Relaxed structures: In0.1875Ga0.8125As/Al0.0625Ga0.9375As0.625P0.375 on GaAs(001)

Each layer is strained to the substrate's lattice, and an alloy is one quasirandom cell.

A superlattice of the two layers (Al2As37Ga42In4P11), relaxed in r2SCAN:
96
Lattice="7.9917 0 0 0 7.9917 0 0 0 33.9224" pbc="T T T"
Ga 0.012 3.999 0.703
Ga 3.985 4.034 0.699
In 0.013 7.989 0.717
Ga 3.984 7.952 0.7
As 2.017 4.002 2.145
As 5.976 4.002 2.123
As 2.109 7.984 2.231
As 5.884 7.984 2.207
Ga 2.056 2.014 3.592
Ga 5.936 2.014 3.579
Ga 2.048 5.975 3.606
Ga 5.944 5.976 3.592
As 7.988 1.999 4.893
As 7.989 5.992 4.91
As 3.999 2.011 5.105
As 3.999 5.98 5.108
Ga 3.997 0 6.547
In 7.991 0.004 6.536
Ga 3.997 3.995 6.544
In 7.99 3.991 6.539
As 2.09 0.001 8.08
As 5.902 0.001 8.08
As 2.103 3.995 8.061
As 5.889 3.995 8.06
Ga 2.053 2.011 9.488
Ga 5.939 2.011 9.483
Ga 2.052 5.981 9.486
Ga 5.939 5.981 9.482
As 7.989 2.084 10.821
As 7.989 5.908 10.82
As 4 1.995 10.981
As 3.999 5.996 10.982
Ga 7.987 3.996 12.342
Ga 4.001 0.001 12.41
In 7.985 0 12.359
Ga 4 3.995 12.397
As 1.988 3.994 13.79
As 6.003 3.993 13.816
As 2.076 0.002 13.886
As 5.913 0.002 13.913
Ga 2.013 5.971 15.245
Ga 2.004 2.021 15.254
Ga 5.987 2.021 15.291
Ga 5.977 5.97 15.281
As 0.018 2.002 16.685
As 3.975 2.021 16.703
As 0.018 5.993 16.661
As 3.975 5.97 16.704
Ga 3.942 0.001 18.102
Ga 0.05 4.009 18.092
Ga 3.942 3.994 18.138
Al 0.051 7.984 18.085
P 1.982 4.002 19.484
As 6.006 4.002 19.473
P 1.988 7.985 19.469
As 6.002 7.984 19.455
Ga 1.955 1.997 20.798
Ga 1.992 5.995 20.826
Ga 6.04 1.995 20.859
Ga 5.996 5.996 20.886
P 0.014 1.996 22.185
As 3.985 1.999 22.198
P 0.01 5.996 22.181
P 3.984 5.995 22.179
Ga 0.006 4 23.506
Ga 0.006 7.989 23.506
Ga 3.991 4.053 23.554
Ga 3.991 7.936 23.553
As 1.984 4.013 24.947
As 1.982 7.977 24.944
As 6.011 7.977 24.948
As 6.009 4.013 24.952
Ga 1.994 1.997 26.331
Ga 5.998 1.997 26.355
Ga 1.945 5.997 26.377
Ga 6.05 5.996 26.4
As 0.015 1.995 27.768
As 3.981 1.988 27.755
P 0.017 5.998 27.765
As 3.982 6.005 27.753
Ga 0.048 4.049 29.131
Ga 3.947 3.999 29.148
Al 0.048 7.94 29.144
Ga 3.948 7.989 29.195
P 2 4.011 30.5
As 5.991 4.012 30.498
P 1.979 7.975 30.542
As 6.013 7.973 30.539
Ga 1.955 2.018 31.828
Ga 6.041 2.017 31.901
Ga 2.009 5.972 31.883
Ga 5.98 5.973 31.957
As 3.98 1.999 33.242
P 0.02 2.092 33.209
P 0.016 5.897 33.211
P 3.978 5.99 33.264
